Relaxed structures from a DFT study of these cases:
- Cu on Ga's site with added H near the interface of amorphous Al2O3 on amorphous InGaZnO4
- Cu on Ga's site near the interface of amorphous Al2O3 on amorphous InGaZnO4

They can include metastable forms and reference structures, such as a clean host or a free molecule. Learned potentials proposed many of the starting structures, and made any amorphous part.

A periodic cell (Al52CuGa19HIn20O158Zn20, net moment 1 μB), relaxed in r2SCAN:
271
Lattice="11 0 0 0 11 0 0 0 25.6374" pbc="T T T"
Ga 8.312 3.72 0.333
O 7.608 9.479 0.282
O 0.297 9.921 0.293
In 2.593 3.941 0.51
Zn 6.907 0.238 0.633
Zn 3.595 0.501 0.661
O 5.755 7.186 0.777
Ga 5.724 5.293 1.107
O 8.995 5.29 1.128
In 10.957 6.128 1.149
In 3.592 7.486 1.119
In 9.433 9.073 1.13
O 5.893 3.216 1.212
O 1.392 7.702 1.18
O 3.868 5.358 1.375
O 3.124 2.18 1.618
O 3.38 9.779 1.592
O 9.079 2.633 1.655
Zn 10.981 2.884 1.667
O 0.442 0.972 1.798
Zn 1.511 9.624 1.869
O 0.934 4.469 2.19
O 5.811 0.259 2.299
Ga 5.829 2.062 2.58
O 9.684 7.487 2.603
O 8.872 10.533 2.6
O 6.434 5.507 2.926
Zn 8.502 5.733 2.988
O 4.319 7.672 3.13
Ga 10.442 0.283 3.167
Ga 2.865 1.972 3.399
O 0.466 9.693 3.535
In 4.367 9.852 3.46
Zn 8.838 2.798 3.552
O 1.161 6.701 3.797
O 7.147 2.003 3.893
O 4.616 2.639 3.898
Zn 5.011 4.626 3.961
Ga 1.397 4.844 3.957
Ga 10.819 7.941 4.004
O 2.979 0.315 4.119
O 1.659 2.949 4.334
O 9.309 4.473 4.323
In 6.095 7.293 4.273
In 7.503 10.874 4.266
Zn 2.981 7.086 4.411
O 6.138 9.345 4.398
O 10.089 1.411 4.577
O 3.246 5.112 4.604
Zn 1.7 10.165 5.025
O 7.92 6.846 5.149
O 3.062 8.836 5.208
Ga 5.697 2.294 5.504
Zn 0.047 2.887 5.589
O 6.189 4.114 5.608
O 8.823 10.067 5.7
O 10.703 8.066 5.811
O 0.825 4.79 5.854
O 6.531 0.771 6.005
In 8.279 4.929 6.054
O 4.999 6.801 6.054
In 2.732 3.882 6.321
O 4.097 2.225 6.579
Zn 0.349 6.429 6.686
In 8.704 8.193 6.699
O 0.899 10.646 6.724
In 9.854 0.486 6.785
In 3.93 8.263 7.035
O 1.43 2.394 7.111
O 9.635 2.635 7.068
Zn 5.465 5.248 7.106
Zn 2.706 0.761 7.166
O 9.503 6.162 7.384
O 4.145 10.308 7.531
O 1.814 7.507 7.588
Ga 0.792 9.089 7.759
In 6.328 10.752 7.782
O 6.975 8.719 7.858
O 3.921 4.427 8.041
O 7.398 4.494 7.982
O 8.371 0.381 8.342
O 10.076 8.835 8.431
Ga 4.318 2.591 8.515
O 6.004 1.833 8.625
In 8.011 2.544 8.557
In 0.242 2.962 8.731
H 6.544 5.485 9.002
O 3.234 1.121 9.134
Zn 8.87 5.44 9.058
O 5.76 6.08 9.09
O 10.883 0.947 9.208
O 4.182 8.179 9.168
O 1.812 9.581 9.29
Ga 3.789 10.055 9.5
Zn 2.187 7.479 9.592
O 9.528 3.741 9.712
In 6.283 8.15 9.758
O 5.694 10.341 9.949
Zn 1.54 0.391 9.977
O 1.64 3.819 9.986
Ga 9.919 7.884 10.028
Ga 4.476 5.174 10.156
O 8.246 6.98 10.166
In 9.307 0.144 10.296
O 4.484 3.311 10.344
O 0.358 6.804 10.315
Zn 5.97 1.336 10.553
O 7.895 1.712 10.623
O 3.047 6.205 10.8
Ga 2.841 2.904 11.15
O 9.602 9.308 11.186
O 3.328 9.825 11.424
In 1.143 5.208 11.549
O 2.046 1.339 11.556
O 5.522 5.696 11.736
In 9.155 2.91 11.753
Zn 7.551 6.294 11.959
Cu 4.346 7.167 12.008
O 5.882 8.371 12.03
O 10.062 0.875 12.263
O 5.196 1.194 12.277
Zn 5.074 10.254 12.253
O 0.055 3.406 12.371
O 8.276 4.633 12.477
O 2.795 4.073 12.572
Ga 0.775 1.337 12.825
Ga 2.184 9.272 12.773
Ga 9.743 8.986 13.004
O 8.309 7.772 13.215
O 0.515 8.318 13.166
Zn 4.435 4.712 13.264
O 3.274 7.91 13.362
O 0.369 5.596 13.477
Ga 6.043 1.963 13.661
O 7.923 2.168 13.724
O 1.558 10.746 13.705
Ga 6.696 8.461 13.778
O 5.967 3.779 13.922
O 6.362 10.249 14.025
Al 0.037 3.957 14.132
Al 7.778 4.097 14.081
Al 0.601 7.016 14.413
O 0.537 2.148 14.45
O 9.572 10.03 14.51
In 9.437 1.146 14.857
O 9.403 3.817 14.93
O 7.44 5.64 15.003
O 4.136 5.743 15.074
Al 3.592 7.568 15.128
O 5.723 7.665 15.198
O 5.436 1.487 15.388
O 1.973 6.772 15.437
O 3.189 9.373 15.441
Al 1.828 10.508 15.437
O 10.22 7.313 15.468
Al 6.329 10.977 15.641
O 3.093 3.373 15.742
O 0.779 4.255 15.825
Al 5.787 5.806 15.779
Al 2.483 5.071 15.942
Al 8.669 6.545 15.97
Al 9.845 9.033 15.988
Al 1.394 2.504 16.116
O 7.948 0.371 16.246
O 2.208 0.95 16.313
O 8.201 8.294 16.305
O 0.469 9.744 16.346
Al 4.625 2.787 16.39
O 10.485 1.937 16.66
O 5.701 4.205 16.712
O 5.618 9.815 16.733
Al 9.683 3.589 16.761
Al 6.527 8.266 16.965
Al 3.951 9.402 17.046
O 8.926 5.234 17.16
O 3.973 7.645 17.156
O 7.996 2.911 17.285
O 6.639 6.439 17.359
Al 7.22 4.484 17.619
O 2.492 5.31 17.724
Al 7.918 1.236 17.806
O 4.289 2.003 17.921
O 1.559 2.66 18.031
O 2.817 10.231 17.98
Al 1.032 9.667 18.094
Al 2.651 1.081 18.203
Al 2.808 6.953 18.327
O 10.313 3.601 18.515
O 1.391 7.984 18.46
O 6.47 0.625 18.588
O 10.235 9.179 18.596
Al 10.869 1.854 18.663
Al 1.216 4.382 18.661
O 6.804 8.574 18.697
O 0.869 0.294 18.839
O 9.284 0.88 18.853
O 0.154 5.799 18.921
Al 9.474 5.129 19.244
Al 7.235 6.878 19.18
O 7.485 4.851 19.331
O 8.982 6.912 19.32
Al 10.746 7.509 19.267
Al 5.12 1.62 19.49
Al 6.344 10.097 19.655
Al 9.433 10.323 19.701
O 3.368 1.01 19.945
O 3.473 6.781 19.944
O 4.686 9.38 19.885
O 1.948 4.274 20.337
O 5.999 2.924 20.445
O 5.97 6.48 20.366
O 0.462 1.985 20.456
O 7.918 10.079 20.509
Al 0.948 0.251 20.744
Al 6.167 4.726 20.821
O 5.666 0.482 20.873
Al 4.894 7.862 20.864
O 2.061 9.81 20.871
Al 3.759 10.526 20.914
O 9.769 4.78 20.964
O 0.136 7.549 21.002
Al 2.966 5.548 21.081
O 10.399 10.453 21.126
Al 1.337 3.048 21.489
O 4.397 4.668 21.688
Al 6.614 1.749 21.819
Al 0.045 5.85 21.828
Al 1.686 8.212 21.812
O 6.202 8.629 21.894
O 3.565 8.178 22.096
O 1.796 6.285 22.172
Al 7.582 9.609 22.185
O 8.287 2.388 22.256
O 7.211 4.918 22.334
Al 8.897 4.236 22.425
O 2.719 2.503 22.532
O 1.013 0.515 22.551
O 0.421 3.983 22.643
O 3.904 10.951 22.738
Al 4.164 3.437 22.945
Al 10.614 10.269 22.907
O 9.082 9.104 23.03
O 7.032 0.143 23.05
O 5.647 2.49 23.134
O 9.795 5.986 23.119
Al 2.502 0.874 23.309
O 0.782 8.893 23.315
Al 4.17 7.921 23.705
Al 5.378 10.804 23.733
Al 6.603 5.789 23.766
O 5.034 6.441 23.785
Al 9.278 7.497 23.811
Al 8.694 1.704 23.866
O 10.015 0.545 24.218
O 9.328 3.551 24.233
Al 0.119 3.916 24.343
O 7.607 7.169 24.299
O 5.315 9.16 24.423
O 4.082 3.505 24.715
O 2.828 8.03 24.823
O 2.168 0.53 24.97
Al 5.736 2.673 25.029
Al 1.06 8.407 25.05
O 6.716 4.601 25.132
O 5.209 0.843 25.193
O 7.521 1.962 25.197
O 1.019 5.136 25.221
O 10.283 7.677 25.274
Al 6.561 8.224 25.28
O 0.598 2.573 25.384
Al 0.469 0.743 25.536

A periodic cell (Al52CuGa19HIn20O158Zn20, charge +1), relaxed in r2SCAN:
271
Lattice="11 0 0 0 11 0 0 0 25.6374" pbc="T T T"
O 7.582 9.483 0.245
Ga 8.314 3.753 0.321
O 0.289 9.922 0.271
In 2.59 3.954 0.497
Zn 6.942 0.256 0.657
Zn 3.566 0.532 0.66
O 5.721 7.205 0.727
Ga 5.711 5.309 1.086
O 8.972 5.327 1.132
In 3.575 7.498 1.104
In 9.415 9.084 1.075
O 5.874 3.226 1.193
In 10.943 6.147 1.175
O 1.386 7.716 1.173
O 3.856 5.37 1.365
O 3.101 2.202 1.629
O 9.095 2.658 1.623
Zn 0 2.901 1.649
O 3.355 9.811 1.592
O 0.437 0.979 1.766
Zn 1.478 9.637 1.867
O 0.921 4.49 2.216
O 5.851 0.288 2.357
O 8.814 10.598 2.489
Ga 5.806 2.115 2.587
O 9.653 7.549 2.588
O 6.386 5.544 2.896
Zn 8.45 5.818 2.983
Ga 10.387 0.303 3.096
O 4.24 7.691 3.133
Ga 2.831 2.016 3.412
Zn 8.837 2.865 3.506
O 0.423 9.736 3.543
In 4.293 9.874 3.471
O 1.054 6.729 3.821
O 7.142 2.092 3.886
O 4.579 2.679 3.894
Zn 4.932 4.686 3.935
Ga 1.335 4.875 3.998
Ga 10.743 8.005 4.024
O 2.936 0.356 4.13
In 7.371 10.901 4.127
O 9.332 4.527 4.289
In 6 7.298 4.294
O 1.647 2.994 4.378
Zn 2.867 7.143 4.381
O 6.038 9.354 4.431
O 10.098 1.454 4.507
O 3.185 5.184 4.628
O 7.888 6.86 5.035
Zn 1.642 10.258 5.054
O 2.972 8.878 5.225
Ga 5.687 2.397 5.488
O 6.101 4.228 5.547
O 8.749 10.033 5.478
Zn 0.087 2.915 5.628
O 6.435 0.802 5.928
O 0.806 4.839 5.926
O 10.634 8.115 5.85
In 8.232 4.944 5.973
O 4.993 6.854 6.133
In 2.754 3.991 6.393
In 9.757 0.503 6.489
O 4.131 2.32 6.649
In 8.603 8.215 6.593
Zn 0.211 6.452 6.735
O 0.796 10.705 6.747
O 9.693 2.585 7.042
In 3.814 8.282 7.029
O 1.464 2.463 7.175
Zn 2.686 0.89 7.3
Zn 5.605 5.361 7.262
O 9.329 6.254 7.409
O 1.703 7.551 7.628
O 4.02 10.373 7.647
O 6.921 8.777 7.749
In 6.225 10.777 7.691
O 7.372 4.326 7.795
Ga 0.726 9.156 7.786
O 8.341 0.362 8.098
O 3.957 4.529 8.103
In 8.047 2.484 8.525
Ga 4.438 2.69 8.542
O 10.019 8.978 8.558
O 6.034 1.756 8.7
In 0.174 2.989 8.751
Zn 8.456 5.442 9.022
O 5.908 6.069 9.15
O 4.075 8.117 9.158
O 3.214 1.375 9.303
O 1.79 9.633 9.314
O 10.853 1.063 9.477
Zn 2.176 7.464 9.62
In 6.258 8.058 9.597
Ga 3.766 9.966 9.578
O 9.402 3.763 9.668
O 5.698 10.193 9.946
In 9.274 10.852 9.905
O 1.653 3.84 9.97
Zn 1.498 0.36 10.081
Ga 4.556 5.238 10.061
Ga 9.934 7.859 10.073
O 8.254 7.045 10.198
O 0.411 6.836 10.328
O 4.569 3.407 10.373
Zn 6.095 1.153 10.586
O 8.04 1.442 10.593
Ga 2.893 2.729 10.888
O 3.094 6.187 10.963
O 9.713 9.336 11.236
In 1.093 5.185 11.491
O 3.32 9.808 11.471
O 1.986 1.335 11.628
In 9.145 2.788 11.742
O 5.484 5.781 11.795
Zn 7.588 6.296 11.953
Cu 4.325 7.134 12.101
O 5.74 8.28 12.248
O 5.217 1.14 12.259
O 10.885 3.659 12.309
O 8.111 4.541 12.362
Zn 5.037 10.213 12.406
O 2.932 3.833 12.55
O 10.12 0.999 12.797
Ga 2.161 9.264 12.811
Ga 9.75 8.975 13.049
Ga 0.906 1.245 13.056
O 8.295 7.769 13.184
O 0.536 8.312 13.181
H 2.467 3.35 13.275
Zn 4.472 4.755 13.304
O 3.275 7.911 13.402
O 0.794 5.591 13.541
Ga 5.989 1.963 13.669
O 7.846 2.185 13.724
Ga 6.726 8.425 13.893
O 1.667 10.704 13.854
O 5.924 3.77 13.959
Al 7.761 4.083 14.033
Al 0.092 4.042 14.096
O 6.351 10.218 14.068
O 1.181 2.588 14.241
Al 0.716 7.044 14.456
O 9.549 9.914 14.59
In 9.31 1.037 14.791
O 9.443 3.926 14.811
O 7.433 5.631 14.975
O 4.158 5.765 15.074
Al 3.686 7.597 15.233
O 5.746 7.651 15.289
O 5.378 1.462 15.388
O 10.265 7.247 15.431
O 3.367 9.368 15.534
O 2.035 6.866 15.565
Al 1.977 10.454 15.597
Al 6.274 10.957 15.683
O 3.122 3.463 15.796
Al 5.81 5.785 15.825
Al 8.715 6.479 15.931
O 0.717 4.322 15.953
Al 2.462 5.124 16.004
Al 1.446 2.557 16.064
Al 9.907 8.954 16.058
O 7.901 0.344 16.242
O 2.256 1.005 16.297
O 10.558 1.951 16.306
O 8.254 8.211 16.326
Al 4.632 2.796 16.407
O 0.543 9.668 16.356
Al 9.785 3.598 16.644
O 5.737 4.18 16.725
O 5.688 9.777 16.822
Al 6.608 8.232 17.027
O 8.956 5.198 17.136
O 8.06 2.877 17.193
O 4.018 7.601 17.246
Al 4.051 9.356 17.253
O 6.665 6.399 17.392
Al 7.281 4.428 17.601
Al 7.915 1.228 17.788
O 2.522 5.293 17.775
O 4.3 1.994 17.927
O 2.764 10.244 17.896
O 1.542 2.63 18.029
Al 1.029 9.635 18.115
Al 2.656 1.093 18.182
Al 2.805 6.929 18.362
O 10.317 3.537 18.454
O 1.4 7.966 18.514
O 10.217 9.134 18.536
O 6.498 0.613 18.623
Al 1.22 4.359 18.644
Al 10.908 1.852 18.738
O 0.856 0.269 18.848
O 9.345 0.876 18.753
O 6.869 8.523 18.759
O 0.151 5.759 18.89
Al 9.488 5.067 19.23
Al 7.257 6.808 19.201
O 7.515 4.779 19.324
O 8.998 6.85 19.346
Al 10.739 7.462 19.27
Al 5.133 1.571 19.481
Al 9.477 10.336 19.648
O 4.619 9.359 19.704
Al 6.362 10.011 19.752
O 3.348 0.979 19.924
O 3.483 6.753 19.963
O 1.939 4.266 20.337
O 5.97 6.421 20.362
O 0.471 1.968 20.483
O 6.005 2.864 20.457
O 7.983 10.216 20.498
Al 0.987 0.227 20.741
Al 6.165 4.668 20.813
Al 4.872 7.835 20.752
O 2.078 9.784 20.85
O 5.61 0.417 20.875
Al 3.782 10.496 20.893
O 9.807 4.717 20.953
O 0.151 7.506 20.996
Al 2.98 5.515 21.094
O 10.443 10.409 21.083
Al 1.348 3.044 21.5
O 6.237 8.758 21.572
O 4.402 4.616 21.678
Al 6.615 1.696 21.819
Al 0.072 5.817 21.83
Al 1.697 8.197 21.793
O 3.61 8.21 22.045
Al 7.615 9.646 22.134
O 1.83 6.288 22.182
O 8.287 2.369 22.254
O 7.212 4.888 22.318
Al 8.893 4.215 22.403
O 1.015 0.488 22.544
O 2.72 2.476 22.526
O 0.467 4.003 22.656
O 3.895 10.936 22.737
Al 4.168 3.396 22.94
Al 10.621 10.256 22.878
O 7.019 0.134 23.027
O 9.082 9.1 22.998
O 5.641 2.437 23.138
O 9.793 5.97 23.093
Al 2.5 0.853 23.301
O 0.783 8.877 23.294
Al 6.602 5.775 23.736
O 5.04 6.442 23.71
Al 4.154 7.91 23.668
Al 5.369 10.822 23.731
Al 9.283 7.488 23.778
Al 8.707 1.719 23.87
O 10.016 0.543 24.2
O 9.333 3.556 24.22
O 7.598 7.175 24.239
Al 0.119 3.938 24.346
O 5.349 9.136 24.303
O 4.085 3.494 24.709
O 2.829 8.037 24.802
O 2.161 0.532 24.963
Al 5.734 2.655 25.03
Al 1.053 8.405 25.033
O 6.717 4.616 25.122
O 5.213 0.82 25.222
O 7.522 1.965 25.192
O 1.005 5.154 25.242
O 10.276 7.674 25.25
Al 6.554 8.225 25.232
O 0.605 2.584 25.367
Al 0.461 0.75 25.512

A periodic cell (Al52CuGa19HIn20O158Zn20, charge -1), relaxed in r2SCAN:
271
Lattice="11 0 0 0 11 0 0 0 25.6374" pbc="T T T"
O 7.59 9.485 0.235
Ga 8.309 3.749 0.323
O 0.295 9.923 0.27
In 2.58 3.948 0.488
Zn 6.944 0.252 0.672
Zn 3.581 0.521 0.671
O 5.737 7.195 0.752
Ga 5.703 5.297 1.091
O 8.966 5.325 1.122
In 3.577 7.495 1.103
In 9.418 9.088 1.077
O 5.87 3.221 1.193
In 10.937 6.149 1.176
O 1.382 7.714 1.169
O 3.847 5.369 1.332
O 3.087 2.198 1.614
O 9.084 2.657 1.625
O 3.349 9.796 1.583
Zn 10.986 2.897 1.656
O 0.417 0.978 1.763
Zn 1.476 9.627 1.882
O 0.909 4.489 2.192
O 5.82 0.281 2.335
O 8.797 10.596 2.482
Ga 5.796 2.103 2.586
O 9.633 7.542 2.571
O 6.378 5.522 2.895
Zn 8.436 5.81 2.979
Ga 10.372 0.295 3.099
O 4.229 7.674 3.122
Ga 2.815 2.01 3.401
Zn 8.817 2.854 3.515
O 0.397 9.724 3.531
In 4.267 9.858 3.478
O 1.038 6.732 3.781
O 7.135 2.058 3.873
O 4.563 2.659 3.88
Zn 4.938 4.667 3.972
Ga 1.31 4.878 3.975
Ga 10.71 7.991 4.021
O 2.88 0.334 4.079
In 7.361 10.889 4.148
O 1.608 2.987 4.336
O 9.305 4.525 4.274
In 5.995 7.285 4.281
Zn 2.857 7.125 4.38
O 6.03 9.339 4.392
O 10.068 1.442 4.502
O 3.162 5.169 4.572
O 7.875 6.868 5.039
Zn 1.618 10.239 5.064
O 2.967 8.873 5.189
Ga 5.65 2.366 5.505
O 6.1 4.187 5.541
O 8.728 10.022 5.496
Zn 0.049 2.91 5.608
O 10.59 8.094 5.827
O 6.393 0.762 5.92
O 0.774 4.844 5.882
In 8.211 4.95 5.973
O 4.973 6.845 6.098
In 2.713 3.966 6.339
In 9.729 0.495 6.517
O 4.069 2.273 6.583
Zn 0.201 6.459 6.729
In 8.578 8.217 6.655
O 0.749 10.686 6.729
O 9.641 2.591 7.011
In 3.833 8.302 7.011
O 1.401 2.442 7.122
Zn 2.66 0.895 7.284
Zn 5.572 5.4 7.317
O 9.329 6.244 7.397
O 1.693 7.572 7.592
O 3.959 10.386 7.583
In 6.173 10.788 7.732
O 7.352 4.37 7.791
O 6.907 8.78 7.849
Ga 0.722 9.171 7.828
O 3.91 4.522 7.953
O 8.303 0.376 8.109
In 8.02 2.513 8.514
Ga 4.394 2.764 8.481
O 9.998 8.97 8.543
O 6.007 1.847 8.609
In 0.146 2.98 8.727
Zn 8.433 5.466 9.024
O 4.077 8.16 9.115
O 5.885 6.098 9.173
O 3.183 1.437 9.257
O 1.769 9.7 9.3
O 10.786 1.057 9.463
Zn 2.24 7.301 9.525
O 9.386 3.768 9.644
Ga 3.706 9.973 9.554
In 6.221 8.092 9.758
O 1.607 3.779 9.945
O 5.581 10.376 9.864
In 9.195 10.863 9.936
Zn 1.46 0.413 10.065
Ga 9.936 7.85 10.071
O 8.287 7.008 10.217
O 4.581 3.431 10.315
Ga 4.666 5.303 10.282
O 0.409 6.833 10.296
Zn 6.003 1.322 10.531
O 7.988 1.49 10.592
Ga 2.902 2.745 10.847
O 3.04 6.08 10.782
O 9.684 9.335 11.231
In 1.173 5.2 11.46
O 3.309 9.819 11.463
O 1.996 1.346 11.613
In 9.182 2.813 11.707
O 5.613 5.75 11.883
O 5.993 8.521 11.903
Zn 7.593 6.238 11.952
O 5.192 1.206 12.245
Zn 5.112 10.267 12.21
O 10.933 3.679 12.289
O 8.161 4.497 12.402
Cu 4.409 7.094 12.419
O 2.995 3.801 12.534
O 10.116 1.048 12.78
Ga 2.187 9.229 12.788
Ga 0.913 1.247 13.032
Ga 9.732 8.903 13.031
O 0.531 8.287 13.15
O 8.305 7.694 13.241
H 2.537 3.319 13.255
Zn 4.487 4.834 13.315
O 3.181 7.883 13.533
O 0.902 5.554 13.563
Ga 5.956 1.984 13.675
Ga 6.653 8.422 13.698
O 7.817 2.167 13.777
O 1.635 10.686 13.827
O 5.906 3.781 14.023
O 6.338 10.207 14.04
Al 0.126 4.03 14.07
Al 7.767 4.045 14.055
O 1.174 2.557 14.264
Al 0.794 7.034 14.427
O 9.581 9.919 14.543
In 9.321 1.044 14.777
O 9.484 3.896 14.81
O 7.46 5.578 15.021
O 4.135 5.763 15.198
O 5.791 7.652 15.247
Al 3.643 7.588 15.274
O 5.374 1.451 15.401
O 10.299 7.234 15.364
O 3.331 9.387 15.566
Al 1.936 10.453 15.556
Al 6.289 10.946 15.635
O 2 6.853 15.667
O 3.119 3.439 15.827
Al 5.822 5.78 15.823
Al 8.757 6.475 15.893
O 0.719 4.291 16.003
Al 2.479 5.115 16.043
Al 9.934 8.933 15.973
Al 1.459 2.534 16.082
O 7.913 0.333 16.229
O 2.244 0.964 16.329
O 10.569 1.923 16.354
Al 4.651 2.796 16.414
O 8.322 8.195 16.358
O 0.538 9.661 16.383
Al 9.845 3.613 16.636
O 5.751 4.174 16.761
O 5.698 9.793 16.808
Al 6.632 8.239 16.961
O 9.001 5.214 17.138
O 8.098 2.888 17.182
Al 4.048 9.385 17.205
O 4.038 7.634 17.265
O 6.676 6.41 17.388
Al 7.317 4.44 17.577
Al 7.949 1.237 17.756
O 2.548 5.284 17.82
O 4.307 1.989 17.938
O 2.816 10.23 17.999
O 1.561 2.619 18.053
Al 1.052 9.629 18.144
Al 2.669 1.078 18.206
Al 2.836 6.936 18.375
O 10.339 3.54 18.469
O 1.421 7.957 18.539
O 6.521 0.645 18.606
O 10.267 9.142 18.634
Al 10.916 1.844 18.726
Al 1.23 4.354 18.656
O 6.879 8.554 18.712
O 9.34 0.866 18.779
O 0.875 0.271 18.866
O 0.167 5.76 18.93
Al 9.496 5.075 19.227
Al 7.268 6.839 19.161
O 7.536 4.777 19.31
Al 10.755 7.469 19.294
O 9.007 6.859 19.353
Al 5.143 1.599 19.49
Al 6.385 10.078 19.64
Al 9.467 10.326 19.683
O 4.702 9.361 19.818
O 3.377 0.994 19.957
O 3.51 6.768 19.986
O 6.001 6.437 20.342
O 1.955 4.258 20.351
O 0.472 1.97 20.491
O 6.016 2.887 20.461
O 7.952 10.13 20.505
Al 0.978 0.231 20.757
Al 6.197 4.689 20.793
Al 4.919 7.835 20.827
O 5.661 0.44 20.868
O 2.083 9.793 20.871
Al 3.794 10.502 20.91
O 9.804 4.723 20.958
O 0.151 7.514 21.025
Al 2.989 5.52 21.093
O 10.418 10.45 21.123
Al 1.355 3.04 21.505
O 4.42 4.635 21.682
Al 6.623 1.709 21.822
Al 0.074 5.816 21.831
Al 1.707 8.196 21.81
O 6.24 8.622 21.813
O 3.598 8.203 22.076
O 1.831 6.276 22.185
Al 7.598 9.611 22.162
O 8.294 2.368 22.256
O 7.221 4.898 22.319
Al 8.9 4.219 22.409
O 2.733 2.481 22.53
O 1.027 0.493 22.562
O 0.462 3.992 22.658
O 3.919 10.943 22.743
Al 4.181 3.409 22.937
Al 10.622 10.259 22.902
O 7.03 0.128 23.041
O 9.09 9.097 23.017
O 5.653 2.452 23.138
O 9.798 5.965 23.102
Al 2.518 0.859 23.309
O 0.791 8.884 23.306
Al 6.605 5.779 23.741
O 5.039 6.437 23.75
Al 4.168 7.914 23.688
Al 5.384 10.807 23.748
Al 9.283 7.483 23.788
Al 8.703 1.711 23.872
O 10.019 0.546 24.211
O 9.33 3.552 24.222
Al 0.114 3.937 24.347
O 7.607 7.162 24.272
O 5.32 9.147 24.383
O 4.084 3.493 24.703
O 2.826 8.024 24.805
O 2.172 0.536 24.969
Al 5.735 2.658 25.03
Al 1.057 8.403 25.041
O 6.713 4.603 25.116
O 5.214 0.83 25.217
O 7.522 1.961 25.195
O 0.997 5.158 25.232
O 10.28 7.675 25.252
Al 6.556 8.217 25.252
O 0.607 2.585 25.367
Al 0.47 0.75 25.52
